Relaxed structures: In0.0625Ga0.9375As0.6875Sb0.3125/AlAs0.75Sb0.25 on AlAs0.5625Sb0.4375(110)

Each layer is strained to the substrate's lattice, and an alloy is one quasirandom cell.

Bulk In0.0625Ga0.9375As0.6875Sb0.3125, strained in its (110) plane (11 As, 15 Ga, 1 In and 5 Sb atoms), relaxed in r2SCAN+rVV10:
32
Lattice="8.3212 0 0 0 11.768 0 0 0 8.1914" pbc="T T T"
In 0.012 11.645 0.929
Sb 2.113 4.433 1.023
Sb 6.206 4.421 1.018
Ga 4.159 6.066 1.009
As 2.205 10.221 1.03
As 6.117 10.221 1.028
Ga 4.144 11.744 1.033
Ga 8.32 5.964 1.135
As 4.132 1.392 3.087
Ga 6.101 2.846 3.079
As 0.018 7.439 3.104
As 4.146 7.414 3.104
Ga 2.106 8.844 3.096
Ga 6.218 8.827 3.112
Sb 0.015 1.493 3.151
Ga 2.207 2.944 3.17
Ga 0.097 5.876 5.036
As 2.134 4.441 5.119
Sb 6.206 4.436 5.114
Ga 4.083 5.973 5.131
As 2.108 10.305 5.126
As 6.21 10.31 5.124
Ga 4.157 11.738 5.115
Ga 0.001 11.652 5.185
As 0.02 1.472 7.056
Ga 6.231 2.796 7.143
Ga 2.098 2.886 7.068
As 4.142 7.42 7.132
Ga 6.121 8.877 7.135
As 4.147 1.403 7.155
Sb 0.011 7.43 7.16
Ga 2.194 8.895 7.155

Bulk AlAs0.75Sb0.25, strained in its (110) plane (16 Al, 12 As and 4 Sb atoms), relaxed in r2SCAN+rVV10:
32
Lattice="8.3212 0 0 0 11.768 0 0 0 8.1198" pbc="T T T"
Al 0.017 11.764 1.041
As 2.063 4.391 1.064
As 6.258 4.391 1.079
Al 0.003 5.813 1.132
Al 4.156 5.794 1.114
As 2.062 10.337 1.072
As 6.259 10.333 1.069
Al 4.147 11.68 1.124
As 0.016 1.454 3.031
As 4.141 1.455 3.027
Al 6.242 2.799 2.963
Al 2.073 2.883 3.037
As 0.016 7.396 3.02
As 4.143 7.389 3.021
Al 2.064 8.816 3.026
Al 6.256 8.797 3.043
As 2.061 4.385 5.023
Sb 6.253 4.4 5.039
Al 0.1 5.898 4.954
Al 4.054 5.877 4.971
As 2.063 10.336 5.016
As 6.259 10.335 5.016
Al 4.161 11.701 4.96
Al 0.001 0.016 5.05
As 0.024 1.446 7.122
Sb 4.148 1.456 7.117
Al 1.987 3.005 7.109
Sb 0.015 7.389 7.122
Sb 4.144 7.391 7.122
Al 2.079 9.014 7.117
Al 6.241 8.99 7.101
Al 6.347 2.923 7.214

A superlattice of the two layers (32 Al, 46 As, 30 Ga, 2 In and 18 Sb atoms), relaxed in r2SCAN:
128
Lattice="8.3212 0 0 0 11.768 0 0 0 32.6224" pbc="T T T"
In 0.018 11.705 0.941
Sb 2.079 4.439 1.058
Sb 6.246 4.438 1.065
Ga 4.159 6.015 1.143
As 2.177 10.225 1.098
As 6.149 10.231 1.091
Ga 0.005 6.02 1.192
Ga 4.145 11.69 1.189
Ga 6.109 2.853 3.126
As 4.135 1.401 3.178
Sb 0.014 1.496 3.205
Ga 2.2 2.946 3.212
As 0.02 7.443 3.179
As 4.148 7.419 3.185
Ga 2.094 8.839 3.16
Ga 6.233 8.826 3.171
Ga 0.102 5.865 5.092
As 2.142 4.437 5.173
Sb 6.206 4.433 5.172
Ga 4.088 5.977 5.207
As 2.114 10.306 5.184
As 6.208 10.309 5.183
Ga 0.003 11.648 5.242
Ga 4.159 11.745 5.196
As 0.022 1.468 7.123
Ga 2.099 2.886 7.131
As 4.149 1.406 7.226
Ga 6.234 2.796 7.207
Sb 0.013 7.425 7.208
As 4.144 7.419 7.208
Ga 2.193 8.893 7.21
Ga 6.125 8.876 7.195
In 0.015 11.657 9.212
Sb 2.112 4.423 9.289
Sb 6.21 4.411 9.286
Ga 4.16 6.056 9.268
As 2.205 10.224 9.276
As 6.121 10.223 9.276
Ga 4.146 11.741 9.283
Ga 0 5.96 9.37
As 4.132 1.384 11.332
As 0.02 7.442 11.326
Ga 2.106 8.849 11.339
Ga 6.097 2.84 11.358
Ga 2.207 2.935 11.446
As 4.146 7.413 11.355
Ga 6.218 8.83 11.356
Sb 0.012 1.484 11.462
Ga 0.103 5.872 13.235
As 2.131 4.435 13.396
Sb 6.212 4.438 13.387
Ga 4.082 5.983 13.385
As 2.109 10.299 13.38
As 6.209 10.3 13.38
Ga 4.158 11.748 13.362
Ga -0.001 11.659 13.521
As 4.149 1.455 15.371
Ga 2.083 2.922 15.395
Sb 0.012 7.368 15.373
As 4.138 7.387 15.414
Ga 2.167 8.881 15.398
Ga 6.143 8.855 15.38
As 0.014 1.447 15.459
Ga 6.243 2.849 15.465
As 2.098 4.388 17.411
As 6.215 4.378 17.415
Al 4.154 5.853 17.372
As 2.096 10.333 17.392
As 6.222 10.324 17.392
Al 0.012 11.715 17.411
Al 4.146 11.743 17.358
Al 8.318 5.755 17.461
As 4.139 1.445 19.327
Al 6.231 2.797 19.298
As 0.015 7.394 19.327
As 4.141 7.392 19.328
As 0.015 1.449 19.37
Al 2.082 2.881 19.375
Al 2.074 8.823 19.352
Al 6.243 8.803 19.371
As 2.055 4.39 21.349
Al 0.1 5.911 21.276
Al 4.051 5.874 21.275
As 2.057 10.336 21.345
As 6.26 10.336 21.345
Al 4.158 11.693 21.267
Al 8.32 0.019 21.381
Sb 6.255 4.406 21.361
As 0.022 1.45 23.438
Sb 4.146 1.453 23.43
Al 1.985 3.005 23.426
Sb 4.142 7.391 23.429
Al 2.079 9.015 23.444
Al 6.237 8.991 23.428
Al 6.346 2.924 23.528
Sb 0.013 7.394 23.453
As 2.064 4.399 25.489
As 6.254 4.397 25.504
Al 4.155 5.8 25.545
As 2.062 10.337 25.519
As 6.256 10.332 25.515
Al 0.014 11.76 25.458
Al 0.001 5.815 25.582
Al 4.145 11.684 25.571
As 0.014 1.461 27.423
Al 6.241 2.804 27.378
Al 2.071 2.887 27.447
As 4.14 1.459 27.485
As 0.015 7.39 27.487
As 4.143 7.39 27.462
Al 2.065 8.811 27.472
Al 6.255 8.794 27.49
Al 0.003 0 29.411
As 2.062 4.395 29.423
Sb 6.248 4.409 29.446
Al 0.098 5.91 29.445
Al 4.051 5.87 29.408
Al 4.159 11.686 29.415
As 2.062 10.335 29.454
As 6.26 10.337 29.456
As 0.033 1.468 31.4
Al 2.003 2.962 31.451
Sb 4.144 7.41 31.542
Sb 4.148 1.394 31.616
Al 6.342 2.866 31.559
Sb 0.015 7.453 31.607
Al 2.108 9.031 31.573
Al 6.213 9.007 31.558
